Relaxed crystal structures

Zr2GeN (P63/mmc), relaxed in r2SCAN:
{"group": "P6_3/mmc", "cell": {"a": 3.29, "c": 13.536}, "sites": [["Zr", "4f", "1/3", "2/3", 0.5929], ["Ge", "2c", "1/3", "2/3", 0.25], ["N", "2a", 0, 0, 0]]}

Zr36Ge18N19 (P-6m2), no spin, relaxed in r2SCAN:
{"group": "P-6m2", "cell": {"a": 9.908, "c": 13.45}, "sites": [["N", "1a", 0, 0, 0], ["Ge", "3j", 0.1231, 0.8769, 0], ["Ge", "3j", 0.445, 0.555, 0], ["Ge", "3j", 0.781, 0.219, 0], ["Ge", "3k", 0.2193, 0.7807, 0.5], ["Ge", "3k", 0.5557, 0.4443, 0.5], ["Ge", "3k", 0.8886, 0.1114, 0.5], ["Zr", "6n", 0.223, 0.777, 0.1595], ["Zr", "6n", 0.5556, 0.4444, 0.1565], ["Zr", "6n", 0.8898, 0.1102, 0.1534], ["Zr", "6n", 0.1104, 0.8896, 0.3416], ["Zr", "6n", 0.4449, 0.5551, 0.3435], ["Zr", "6n", 0.7777, 0.2223, 0.3426], ["N", "2g", 0, 0, 0.2463], ["N", "2h", "1/3", "2/3", 0.2543], ["N", "2i", "2/3", "1/3", 0.2492], ["N", "12o", 0.3329, 0.0014, 0.249]]}
